Relaxed structures: Na(110) on Ti-ended Ti3AlC2(0001) (312 MAX structure)

The metal film is strained to fit the substrate, and the learned potential PET-MAD placed it. DFT then relaxed the substrate's upper half and the film's two nearest planes, with the rest of the film rigid.

The interface (18 Al, 36 C, 24 Na and 54 Ti atoms), relaxed in r2SCAN+rVV10:
132
Lattice="7.6598 -2.6534 0 4.5959 7.9603 0 0 0 39.436" pbc="T T F"
Al 0 0 5.5
Al 3.064 0 5.5
Al 6.128 0 5.5
Al 1.532 2.653 5.5
Al 4.596 2.653 5.5
Al 7.66 2.653 5.5
Al 3.064 5.307 5.5
Al 6.128 5.307 5.5
Al 9.191 5.307 5.5
Ti 6.128 -1.769 7.735
Ti 1.532 0.884 7.735
Ti 4.596 0.884 7.735
Ti 7.66 0.884 7.735
Ti 3.064 3.538 7.735
Ti 6.128 3.538 7.735
Ti 9.192 3.538 7.735
Ti 4.596 6.191 7.735
Ti 7.66 6.191 7.735
C 4.596 -0.884 8.824
C 7.66 -0.884 8.824
C 3.064 1.769 8.824
C 6.128 1.769 8.824
C 9.192 1.769 8.824
C 4.596 4.423 8.824
C 7.66 4.422 8.824
C 10.724 4.422 8.824
C 6.128 7.076 8.824
Ti 0 0 10.104
Ti 3.064 0 10.104
Ti 6.128 0 10.104
Ti 1.532 2.653 10.104
Ti 4.596 2.653 10.104
Ti 7.66 2.653 10.104
Ti 3.064 5.307 10.104
Ti 6.128 5.307 10.104
Ti 9.192 5.307 10.104
C 6.128 -1.769 11.401
C 1.532 0.884 11.401
C 4.596 0.884 11.401
C 7.66 0.884 11.401
C 3.064 3.538 11.401
C 6.128 3.538 11.401
C 9.192 3.538 11.401
C 4.596 6.191 11.401
C 7.66 6.191 11.401
Ti 4.596 -0.884 12.473
Ti 7.66 -0.884 12.473
Ti 3.064 1.769 12.473
Ti 6.128 1.769 12.473
Ti 9.192 1.769 12.473
Ti 4.596 4.423 12.473
Ti 7.66 4.423 12.473
Ti 10.724 4.423 12.473
Ti 6.128 7.076 12.473
Al 3.065 -0.002 14.759
Al 6.129 -0.002 14.759
Al 1.533 2.651 14.759
Al 4.597 2.652 14.759
Al 7.66 2.653 14.759
Al 3.065 5.306 14.759
Al 6.129 5.306 14.759
Al 9.193 5.306 14.759
Al 4.597 7.959 14.759
Ti 4.595 -0.887 17.042
Ti 7.659 -0.888 17.042
Ti 3.064 1.766 17.041
Ti 6.126 1.766 17.041
Ti 9.191 1.767 17.04
Ti 4.595 4.42 17.041
Ti 7.658 4.421 17.041
Ti 10.722 4.421 17.041
Ti 6.127 7.073 17.042
C 6.126 -1.771 18.121
C 1.531 0.882 18.119
C 4.595 0.882 18.121
C 7.658 0.881 18.118
C 3.063 3.536 18.118
C 6.125 3.536 18.118
C 9.189 3.537 18.118
C 4.594 6.19 18.119
C 7.658 6.19 18.121
Ti 3.066 -0.002 19.398
Ti 6.127 -0.004 19.399
Ti 1.533 2.65 19.392
Ti 4.595 2.651 19.396
Ti 7.655 2.65 19.393
Ti 10.722 2.655 19.395
Ti 6.123 5.306 19.397
Ti 9.191 5.307 19.398
Ti 4.594 7.957 19.399
C 4.596 -0.887 20.727
C 7.663 -0.892 20.716
C 3.069 1.772 20.718
C 6.13 1.764 20.718
C 9.189 1.769 20.708
C 4.594 4.425 20.717
C 7.651 4.421 20.714
C 10.719 4.42 20.721
C 6.126 7.074 20.719
Ti 1.545 0.884 21.746
Ti 7.668 0.872 21.742
Ti 9.171 3.538 21.741
Ti 3.059 3.553 21.743
Ti 6.131 -1.774 21.762
Ti 4.601 0.888 21.76
Ti 6.119 3.531 21.755
Ti 4.589 6.196 21.763
Ti 7.649 6.186 21.752
Na 4.438 -0.942 24.685
Na 0.368 0.624 24.71
Na 7.048 1.594 24.728
Na 3.364 2.501 24.716
Na 10.116 3.435 24.73
Na 6.088 5.063 24.698
Na 2.395 -0.227 27.833
Na 9.032 0.658 27.846
Na 8.024 4.194 27.844
Na 6.227 -1.562 27.919
Na 5.207 1.976 27.923
Na 4.201 5.505 27.922
Na 4.317 -0.884 30.948
Na 0.487 0.443 30.948
Na 7.126 1.327 30.948
Na 3.296 2.654 30.948
Na 9.934 3.539 30.948
Na 6.105 4.865 30.948
Na 6.232 -1.547 33.924
Na 2.402 -0.22 33.924
Na 9.041 0.664 33.924
Na 5.211 1.991 33.924
Na 8.02 4.202 33.924
Na 4.19 5.529 33.924

The strained film alone (24 Na atoms), relaxed in r2SCAN+rVV10:
24
Lattice="7.6598 -2.6534 0 4.5959 7.9603 0 0 0 39.436" pbc="T T F"
Na 4.393 -0.892 24.802
Na 0.441 0.568 24.801
Na 7.098 1.481 24.81
Na 3.359 2.609 24.818
Na 10.032 3.517 24.824
Na 6.093 4.991 24.8
Na 2.395 -0.224 27.81
Na 9.03 0.659 27.823
Na 8.019 4.198 27.816
Na 6.227 -1.563 27.877
Na 5.214 1.976 27.884
Na 4.199 5.507 27.883
Na 4.317 -0.884 30.948
Na 0.487 0.443 30.948
Na 7.126 1.327 30.948
Na 3.296 2.654 30.948
Na 9.934 3.539 30.948
Na 6.105 4.865 30.948
Na 6.232 -1.547 33.924
Na 2.402 -0.22 33.924
Na 9.041 0.664 33.924
Na 5.211 1.991 33.924
Na 8.02 4.202 33.924
Na 4.19 5.529 33.924

The substrate's slab alone (18 Al, 36 C and 54 Ti atoms), relaxed in r2SCAN+rVV10:
108
Lattice="7.6598 -2.6534 0 4.5959 7.9603 0 0 0 39.436" pbc="T T F"
Al 0 0 5.5
Al 3.064 0 5.5
Al 6.128 0 5.5
Al 1.532 2.653 5.5
Al 4.596 2.653 5.5
Al 7.66 2.653 5.5
Al 3.064 5.307 5.5
Al 6.128 5.307 5.5
Al 9.191 5.307 5.5
Ti 6.128 -1.769 7.735
Ti 1.532 0.884 7.735
Ti 4.596 0.884 7.735
Ti 7.66 0.884 7.735
Ti 3.064 3.538 7.735
Ti 6.128 3.538 7.735
Ti 9.192 3.538 7.735
Ti 4.596 6.191 7.735
Ti 7.66 6.191 7.735
C 4.596 -0.884 8.824
C 7.66 -0.884 8.824
C 3.064 1.769 8.824
C 6.128 1.769 8.824
C 9.192 1.769 8.824
C 4.596 4.423 8.824
C 7.66 4.422 8.824
C 10.724 4.422 8.824
C 6.128 7.076 8.824
Ti 0 0 10.104
Ti 3.064 0 10.104
Ti 6.128 0 10.104
Ti 1.532 2.653 10.104
Ti 4.596 2.653 10.104
Ti 7.66 2.653 10.104
Ti 3.064 5.307 10.104
Ti 6.128 5.307 10.104
Ti 9.192 5.307 10.104
C 6.128 -1.769 11.401
C 1.532 0.884 11.401
C 4.596 0.884 11.401
C 7.66 0.884 11.401
C 3.064 3.538 11.401
C 6.128 3.538 11.401
C 9.192 3.538 11.401
C 4.596 6.191 11.401
C 7.66 6.191 11.401
Ti 4.596 -0.884 12.473
Ti 7.66 -0.884 12.473
Ti 3.064 1.769 12.473
Ti 6.128 1.769 12.473
Ti 9.192 1.769 12.473
Ti 4.596 4.423 12.473
Ti 7.66 4.423 12.473
Ti 10.724 4.423 12.473
Ti 6.128 7.076 12.473
Al 0 0 14.757
Al 3.064 0 14.757
Al 6.128 0 14.757
Al 1.532 2.653 14.757
Al 4.596 2.653 14.757
Al 7.66 2.653 14.757
Al 3.064 5.307 14.757
Al 6.128 5.307 14.757
Al 9.192 5.307 14.757
Ti 4.596 -0.884 17.043
Ti 7.659 -0.884 17.043
Ti 3.064 1.769 17.043
Ti 6.128 1.769 17.043
Ti 9.191 1.769 17.043
Ti 4.596 4.423 17.043
Ti 7.659 4.423 17.043
Ti 10.723 4.423 17.043
Ti 6.128 7.076 17.043
C 6.128 -1.769 18.118
C 1.532 0.885 18.118
C 4.596 0.885 18.118
C 7.66 0.885 18.118
C 3.064 3.538 18.118
C 6.128 3.538 18.118
C 9.192 3.538 18.118
C 4.596 6.192 18.118
C 7.66 6.192 18.118
Ti 0 0 19.396
Ti 3.064 0 19.396
Ti 6.128 0 19.396
Ti 1.532 2.654 19.396
Ti 4.596 2.654 19.396
Ti 7.66 2.654 19.396
Ti 3.064 5.307 19.396
Ti 6.128 5.307 19.396
Ti 9.192 5.307 19.396
C 4.596 -0.884 20.725
C 7.66 -0.884 20.725
C 3.064 1.769 20.725
C 6.128 1.769 20.725
C 9.192 1.769 20.725
C 4.596 4.423 20.725
C 7.66 4.423 20.725
C 10.724 4.423 20.725
C 6.128 7.076 20.725
Ti 6.128 -1.769 21.748
Ti 1.532 0.884 21.748
Ti 4.596 0.884 21.748
Ti 7.66 0.884 21.748
Ti 3.064 3.538 21.748
Ti 6.128 3.538 21.748
Ti 9.192 3.538 21.748
Ti 4.596 6.191 21.748
Ti 7.66 6.191 21.748

The strained film alone (24 Na atoms), relaxed in r2SCAN+rVV10:
24
Lattice="7.6598 -2.6534 0 4.5959 7.9603 0 0 0 39.436" pbc="T T F"
Na 4.297 -0.888 23.937
Na 0.467 0.438 23.937
Na 7.106 1.323 23.937
Na 3.276 2.65 23.937
Na 9.914 3.534 23.937
Na 6.084 4.861 23.937
Na 6.212 -1.552 26.913
Na 2.382 -0.225 26.913
Na 9.021 0.659 26.913
Na 5.191 1.986 26.913
Na 7.999 4.197 26.913
Na 4.169 5.524 26.913
Na 4.297 -0.888 29.89
Na 0.467 0.438 29.89
Na 7.106 1.323 29.89
Na 3.276 2.65 29.89
Na 9.914 3.534 29.89
Na 6.084 4.861 29.89
Na 6.212 -1.552 32.866
Na 2.382 -0.225 32.866
Na 9.021 0.659 32.866
Na 5.191 1.986 32.866
Na 7.999 4.197 32.866
Na 4.169 5.524 32.866
